Relaxed structures from a DFT study of CH2C(O)CHC(CH)O adsorbed on Co(0001)

They can include metastable forms and reference structures, such as a clean host or a free molecule. Learned potentials proposed many of the starting structures, and made any amorphous part.

A slab (C5Co64H4O2, net moment 102.9 μB), relaxed in rev-vdW-DF2 with the first 32 atoms held:
75
Lattice="9.913 0 0 -4.9565 8.5849 0 0 0 22.5" pbc="T T F"
Co 0 1.431 6
Co 2.478 1.431 6
Co 4.957 1.431 6
Co 7.435 1.431 6
Co -1.239 3.577 6
Co 1.239 3.577 6
Co 3.717 3.577 6
Co 6.196 3.577 6
Co -2.478 5.723 6
Co 0 5.723 6
Co 2.478 5.723 6
Co 4.957 5.723 6
Co -3.717 7.87 6
Co -1.239 7.87 6
Co 1.239 7.87 6
Co 3.717 7.87 6
Co 1.239 0.715 8.001
Co 3.717 0.715 8.001
Co 6.196 0.715 8.001
Co 8.674 0.715 8.001
Co 0 2.862 8.001
Co 2.478 2.862 8.001
Co 4.957 2.862 8.001
Co 7.435 2.862 8.001
Co -1.239 5.008 8.001
Co 1.239 5.008 8.001
Co 3.717 5.008 8.001
Co 6.196 5.008 8.001
Co -2.478 7.154 8.001
Co 0 7.154 8.001
Co 2.478 7.154 8.001
Co 4.957 7.154 8.001
Co 2.473 1.432 10.023
Co 4.958 1.426 10.033
Co 7.436 1.412 10.033
Co -1.235 3.57 10.034
Co 3.719 3.583 10.031
Co 6.196 3.569 10.014
Co -2.475 5.731 10.001
Co 4.957 5.725 10.048
Co -3.723 7.872 10.037
Co -1.238 7.866 10.026
Co 1.222 7.851 10.015
Co 3.74 7.868 10.041
Co -0.004 1.438 10.058
Co 1.235 3.592 10.058
Co 0.001 5.729 10.069
Co 2.48 5.711 10.05
Co 6.248 4.965 11.935
Co -2.479 7.142 11.946
Co 2.482 7.224 11.932
Co 1.245 0.718 11.969
Co 3.698 0.737 11.953
Co 6.182 0.714 11.97
Co 8.672 0.716 12.007
Co 2.507 2.85 11.956
Co 7.417 2.835 11.952
Co 0.012 2.868 12.028
Co 4.97 2.85 11.959
Co -1.293 4.928 11.999
Co 3.789 4.996 12.03
Co 5.007 7.125 12.048
Co -0.062 7.196 12.032
Co 1.277 4.996 12.115
C -0.142 4.45 13.449
O 4.21 6.229 13.691
C 2.647 8.058 13.847
C 0.547 5.667 13.914
C 2.929 6.643 13.867
O -0.052 6.842 13.914
H 8.484 0.092 14.113
H -0.07 3.552 14.108
C 1.977 5.545 14.053
H 1.712 8.385 14.313
H 2.399 4.628 14.477

A slab (C5Co64H4O2, net moment 103.1 μB), relaxed in rev-vdW-DF2 with the first 32 atoms held:
75
Lattice="9.913 0 0 -4.9565 8.5849 0 0 0 22.5" pbc="T T F"
Co 0 1.431 6
Co 2.478 1.431 6
Co 4.957 1.431 6
Co 7.435 1.431 6
Co -1.239 3.577 6
Co 1.239 3.577 6
Co 3.717 3.577 6
Co 6.196 3.577 6
Co -2.478 5.723 6
Co 0 5.723 6
Co 2.478 5.723 6
Co 4.957 5.723 6
Co -3.717 7.87 6
Co -1.239 7.87 6
Co 1.239 7.87 6
Co 3.717 7.87 6
Co 1.239 0.715 8.001
Co 3.717 0.715 8.001
Co 6.196 0.715 8.001
Co 8.674 0.715 8.001
Co 0 2.862 8.001
Co 2.478 2.862 8.001
Co 4.957 2.862 8.001
Co 7.435 2.862 8.001
Co -1.239 5.008 8.001
Co 1.239 5.008 8.001
Co 3.717 5.008 8.001
Co 6.196 5.008 8.001
Co -2.478 7.154 8.001
Co 0 7.154 8.001
Co 2.478 7.154 8.001
Co 4.957 7.154 8.001
Co -0.002 1.429 10.02
Co 2.486 1.421 10.03
Co 4.954 1.419 10.047
Co 7.42 1.437 10.038
Co -1.253 3.563 10.028
Co 1.239 3.563 10.024
Co 3.722 3.579 10.023
Co -0.012 5.702 9.985
Co 2.486 5.737 10.031
Co 4.972 5.723 10.037
Co -3.702 7.858 10.049
Co 1.244 7.889 10.021
Co 3.711 7.875 10.025
Co 6.204 3.591 10.054
Co -2.466 5.733 10.097
Co -1.248 7.866 10.072
Co 1.2 0.743 11.942
Co 8.673 0.722 11.95
Co 1.306 4.963 11.934
Co 0.084 7.052 11.929
Co 4.906 7.181 11.943
Co 3.694 0.764 12.031
Co 0.015 2.835 11.981
Co 7.432 2.85 12.019
Co 2.493 2.861 11.955
Co 4.958 2.871 11.953
Co -1.127 4.925 12.015
Co 3.724 5.006 11.96
Co 6.157 5.04 12.047
Co 2.485 7.161 12.012
Co 6.186 0.749 12.058
Co -2.565 7.229 12.155
C 0.981 8.033 13.436
O -2.893 5.85 13.691
O -1.451 8.279 13.676
C -1.555 3.837 13.824
C -0.348 7.516 13.793
C -1.683 5.287 13.89
C -0.475 6.083 13.983
H 7.426 3.29 14.085
H 1.819 7.631 14.056
H -0.674 3.403 14.318
H 0.412 5.561 14.36

A slab (C5Co64H4O2, net moment 103.1 μB), relaxed in rev-vdW-DF2 with the first 32 atoms held:
75
Lattice="9.913 0 0 -4.9565 8.5849 0 0 0 22.5" pbc="T T F"
Co 0 1.431 6
Co 2.478 1.431 6
Co 4.957 1.431 6
Co 7.435 1.431 6
Co -1.239 3.577 6
Co 1.239 3.577 6
Co 3.717 3.577 6
Co 6.196 3.577 6
Co -2.478 5.723 6
Co 0 5.723 6
Co 2.478 5.723 6
Co 4.957 5.723 6
Co -3.717 7.87 6
Co -1.239 7.87 6
Co 1.239 7.87 6
Co 3.717 7.87 6
Co 1.239 0.715 8.001
Co 3.717 0.715 8.001
Co 6.196 0.715 8.001
Co 8.674 0.715 8.001
Co 0 2.862 8.001
Co 2.478 2.862 8.001
Co 4.957 2.862 8.001
Co 7.435 2.862 8.001
Co -1.239 5.008 8.001
Co 1.239 5.008 8.001
Co 3.717 5.008 8.001
Co 6.196 5.008 8.001
Co -2.478 7.154 8.001
Co 0 7.154 8.001
Co 2.478 7.154 8.001
Co 4.957 7.154 8.001
Co -0.007 1.42 10.046
Co 4.944 1.426 10.008
Co -1.233 3.559 10.035
Co 1.251 3.562 9.999
Co 3.725 3.574 10.029
Co 6.208 3.567 10.037
Co -2.474 5.719 10.024
Co 0.006 5.726 10.036
Co 2.483 5.725 10.034
Co 4.957 5.718 10.022
Co -3.713 7.873 10.037
Co 1.244 7.86 10.048
Co 2.477 1.413 10.06
Co 7.447 1.437 10.06
Co -1.224 7.865 10.056
Co 3.705 7.871 10.051
Co 6.143 0.755 11.94
Co 1.25 4.942 11.932
Co -1.235 5.005 11.948
Co 1.234 0.689 12.028
Co 3.722 0.723 12.011
Co 0.072 2.889 11.994
Co 2.502 2.868 11.96
Co 4.957 2.867 11.966
Co 7.437 2.93 12.04
Co 3.734 4.992 11.96
Co 6.192 5.032 11.955
Co 2.481 7.079 12.029
Co 4.958 7.122 11.953
Co -2.474 7.155 11.961
Co 8.664 0.668 12.1
Co -0.013 7.09 12.052
C -0.069 1.62 13.42
O 1.186 7.314 13.66
C 6.418 0.046 13.861
C 5.332 0.991 13.871
C 8.451 1.625 13.912
O 7.721 2.721 13.932
C 7.849 0.319 14.042
H 4.358 0.532 14.128
H 0.688 1.108 14.065
H 5.518 1.959 14.344
H 3.476 8.083 14.469

A slab (C5Co64H4O2, net moment 103.5 μB), relaxed in rev-vdW-DF2 with the first 32 atoms held:
75
Lattice="9.913 0 0 -4.9565 8.5849 0 0 0 22.5" pbc="T T F"
Co 0 1.431 6
Co 2.478 1.431 6
Co 4.957 1.431 6
Co 7.435 1.431 6
Co -1.239 3.577 6
Co 1.239 3.577 6
Co 3.717 3.577 6
Co 6.196 3.577 6
Co -2.478 5.723 6
Co 0 5.723 6
Co 2.478 5.723 6
Co 4.957 5.723 6
Co -3.717 7.87 6
Co -1.239 7.87 6
Co 1.239 7.87 6
Co 3.717 7.87 6
Co 1.239 0.715 8.001
Co 3.717 0.715 8.001
Co 6.196 0.715 8.001
Co 8.674 0.715 8.001
Co 0 2.862 8.001
Co 2.478 2.862 8.001
Co 4.957 2.862 8.001
Co 7.435 2.862 8.001
Co -1.239 5.008 8.001
Co 1.239 5.008 8.001
Co 3.717 5.008 8.001
Co 6.196 5.008 8.001
Co -2.478 7.154 8.001
Co 0 7.154 8.001
Co 2.478 7.154 8.001
Co 4.957 7.154 8.001
Co 0.006 1.425 10.024
Co 2.488 1.439 10.035
Co 4.958 1.444 10.05
Co 7.434 1.433 10.03
Co -1.246 3.572 10.046
Co -2.457 5.71 10.022
Co -0.002 5.701 10.041
Co 2.461 5.711 10.031
Co 4.935 5.717 9.985
Co -3.701 7.863 10.031
Co -1.237 7.854 10.023
Co 1.238 7.862 10.021
Co 3.706 7.869 10.025
Co 1.258 3.572 10.054
Co 3.736 3.576 10.099
Co 6.192 3.565 10.075
Co 3.718 0.652 11.941
Co 6.203 0.663 11.942
Co 6.15 5.125 11.932
Co 0.005 7.144 11.949
Co 4.952 7.228 11.935
Co 1.245 0.717 11.96
Co 8.683 0.721 11.956
Co 2.487 2.808 12.046
Co 7.468 2.811 12.031
Co 0.012 2.852 11.953
Co 1.228 5.007 12.021
Co 3.704 5.141 12.014
Co -2.467 7.148 12.012
Co 2.462 7.173 11.98
Co -1.213 4.973 12.06
Co 4.979 2.744 12.159
C -2.464 5.405 13.443
O 3.619 3.147 13.688
O 6.442 3.177 13.673
C 6.334 4.515 13.795
C 2.545 5.312 13.826
C 3.738 4.477 13.89
C 5.031 5.122 13.991
H 1.606 4.779 14.088
H -2.39 6.327 14.068
H 2.612 6.291 14.321
H 5.024 6.149 14.372

A slab (C5Co64H4O2, net moment 102.9 μB), relaxed in rev-vdW-DF2 with the first 32 atoms held:
75
Lattice="9.913 0 0 -4.9565 8.5849 0 0 0 22.5" pbc="T T F"
Co 0 1.431 6
Co 2.478 1.431 6
Co 4.957 1.431 6
Co 7.435 1.431 6
Co -1.239 3.577 6
Co 1.239 3.577 6
Co 3.717 3.577 6
Co 6.196 3.577 6
Co -2.478 5.723 6
Co 0 5.723 6
Co 2.478 5.723 6
Co 4.957 5.723 6
Co -3.717 7.87 6
Co -1.239 7.87 6
Co 1.239 7.87 6
Co 3.717 7.87 6
Co 1.239 0.715 8.001
Co 3.717 0.715 8.001
Co 6.196 0.715 8.001
Co 8.674 0.715 8.001
Co 0 2.862 8.001
Co 2.478 2.862 8.001
Co 4.957 2.862 8.001
Co 7.435 2.862 8.001
Co -1.239 5.008 8.001
Co 1.239 5.008 8.001
Co 3.717 5.008 8.001
Co 6.196 5.008 8.001
Co -2.478 7.154 8.001
Co 0 7.154 8.001
Co 2.478 7.154 8.001
Co 4.957 7.154 8.001
Co 2.48 1.437 10.032
Co 4.957 1.423 10.014
Co 7.44 1.425 10.034
Co 1.241 3.565 10.049
Co 3.719 3.58 10.048
Co 6.199 3.586 10.001
Co -2.477 5.721 10.025
Co -0.017 5.706 10.014
Co 2.501 5.723 10.04
Co 4.951 5.728 10.037
Co -3.722 7.872 10.023
Co -1.237 7.865 10.033
Co 1.241 7.852 10.033
Co -0.004 1.447 10.058
Co -1.238 3.583 10.069
Co 3.713 7.878 10.059
Co 5.009 2.82 11.935
Co 6.195 4.997 11.945
Co 1.242 5.077 11.928
Co 1.267 0.706 11.957
Co 3.731 0.706 11.959
Co 6.178 0.691 11.951
Co 8.686 0.725 12.028
Co 7.381 2.784 11.999
Co 2.549 2.851 12.03
Co 3.769 4.98 12.048
Co -1.302 5.052 12.029
Co -2.498 7.177 11.953
Co -0.013 7.154 11.971
Co 2.476 7.157 12.009
Co 4.962 7.159 11.97
Co 0.038 2.853 12.116
C 8.532 2.313 13.452
O 2.97 4.1 13.693
C 1.405 5.93 13.834
C -0.693 3.533 13.913
C 1.688 4.513 13.864
O -1.294 4.707 13.913
H 8.602 1.418 14.114
C 0.738 3.415 14.053
H 2.287 6.549 14.099
H 0.471 6.258 14.302
H 1.16 2.5 14.482
